Relaxed structures: Fe2Zn2OTe3

One point defect at a time was put into Fe2Zn2OTe3: O vacancy; Fe vacancy. The perfect cell has 32 atoms. Its lattice was held, and the atoms relaxed.

Fe2Zn2OTe3 (P2221), spin-polarized, relaxed in PBEsol:
{"group": "P222_1", "cell": {"a": 5.314, "b": 11.919, "c": 5.33}, "sites": [["Fe", "2c", 0, 0.3602, 0.25], ["Fe", "2d", 0.5, 0.3603, 0.75], ["O", "2a", 0.2501, 0, 0.5], ["Te", "2b", 0.2499, 0.5, 0.5], ["Te", "4e", 0.2501, 0.2251, 0], ["Zn", "2c", 0, 0.0698, 0.75], ["Zn", "2d", 0.5, 0.0698, 0.25]]}

Fe2Zn2OTe3 (started in P2221), spin-polarized, relaxed in r2SCAN (doubtful: it relaxed to a cell whose proportions differ from the given one's by over 8%):
{"group": "C222", "cell": {"a": 5.621, "b": 5.632, "c": 11.57}, "sites": [["Fe", "4k", 0.25, 0.25, 0.6454], ["O", "2a", 0, 0, 0], ["Te", "2d", 0, 0, 0.5], ["Te", "4j", 0, 0.5, 0.21], ["Zn", "4k", 0.25, 0.25, 0.0641]]}

A neutral O vacancy in Fe2Zn2OTe3 (P2221), 32-atom cell, spin-polarized, relaxed in PBEsol:
{"group": "C2", "cell": {"a": 10.66, "b": 10.628, "c": 13.056, "beta": 114.09}, "sites": [["Fe", "4c", 0.0575, 0.8533, 0.3555], ["Fe", "4c", 0.0987, 0.3506, 0.3709], ["Fe", "4c", 0.2023, 0.6468, 0.6446], ["Fe", "4c", 0.2282, 0.1495, 0.629], ["O", "2a", 0, 0.5001, 0], ["O", "4c", 0.2462, 0.7501, 0.9925], ["Te", "2b", 0, 0.2498, 0.5], ["Te", "2b", 0, 0.7498, 0.5], ["Te", "4c", 0.0835, 0.2202, 0.1998], ["Te", "4c", 0.0867, 0.5085, 0.7357], ["Te", "4c", 0.116, 0.7798, 0.2], ["Te", "4c", 0.1492, 0.9915, 0.7355], ["Te", "4c", 0.2398, 0.9999, 0.4793], ["Zn", "4c", 0.0824, 0.6241, 0.9221], ["Zn", "4c", 0.142, 0.096, 0.9392], ["Zn", "4c", 0.1603, 0.376, 0.078], ["Zn", "4c", 0.2025, 0.9039, 0.0607]]}

A neutral Fe vacancy in Fe2Zn2OTe3 (P2221), 32-atom cell, spin-polarized, relaxed in PBEsol:
31
Lattice="-7.5266 0.0114 0 0.0114 -7.5266 0 3.7576 3.7576 11.9186" pbc="T T T"
O -3.75 -7.454 0.017
O -3.759 -3.824 0.017
Zn -3.76 -1.876 0.729
Zn 0.003 -1.882 0.655
Zn 0.009 -5.645 0.945
Zn -3.755 -5.639 1.004
Te -5.664 -1.88 2.548
Te -1.857 -1.872 2.548
Te -5.678 -5.651 2.928
Te -1.832 -5.628 2.928
Fe -5.902 -3.564 4.353
Fe -1.632 -3.55 4.374
Fe -5.888 -0.201 4.374
Fe -1.619 -0.188 4.353
Te -3.774 -3.773 5.808
Te -3.747 0.021 5.808
Te -0.014 -4.006 6.197
Te 0.02 0.243 6.197
Fe -3.76 -1.876 7.501
Fe 0.003 -1.882 7.516
Fe -3.766 1.887 7.614
Te -1.876 -1.871 9.126
Te 1.882 -1.892 9.126
Te -1.817 1.889 9.221
Te 1.812 1.875 9.221
Zn 1.891 -3.756 11.042
Zn -1.874 -3.743 11.038
Zn -1.885 -0.007 11.042
Zn 1.879 -0.02 11.038
O -3.754 -3.67 11.903
O -3.767 -0.082 11.903

A neutral Fe vacancy in Fe2Zn2OTe3 (P2221), 32-atom cell, spin-polarized, relaxed in r2SCAN (doubtful):
31
Lattice="-7.9569 0.0078 0 0.0078 -7.9569 0 3.9746 3.9746 11.5701" pbc="T T T"
O -3.969 -7.927 0.01
O -3.976 -4 0.01
Zn -3.977 -1.985 0.703
Zn 0.002 -1.989 0.656
Zn -3.973 -5.964 0.753
Zn 0.006 -5.968 0.762
Te -5.978 -1.982 2.432
Te -1.975 -1.988 2.432
Te -5.96 -5.972 2.496
Te -1.986 -5.956 2.496
Fe -6.075 -3.949 4.137
Fe -1.878 -0.021 4.137
Fe -1.955 -3.942 4.155
Fe -5.998 -0.028 4.155
Te -4.02 -4.012 5.786
Te -3.933 0.041 5.786
Te -0.052 -4.084 5.852
Te 0.056 0.105 5.852
Fe -3.977 -1.985 7.438
Fe 0.002 -1.989 7.385
Fe -3.98 1.993 7.599
Te -1.974 -1.987 9.085
Te 1.978 -1.992 9.085
Te -1.876 1.993 9.104
Te 1.872 1.986 9.104
Zn -2 -4.002 10.794
Zn 2.007 -4.006 10.793
Zn -2.003 0.028 10.793
Zn 2.004 0.023 10.794
O 3.981 -3.931 11.569
O -3.977 -0.047 11.569
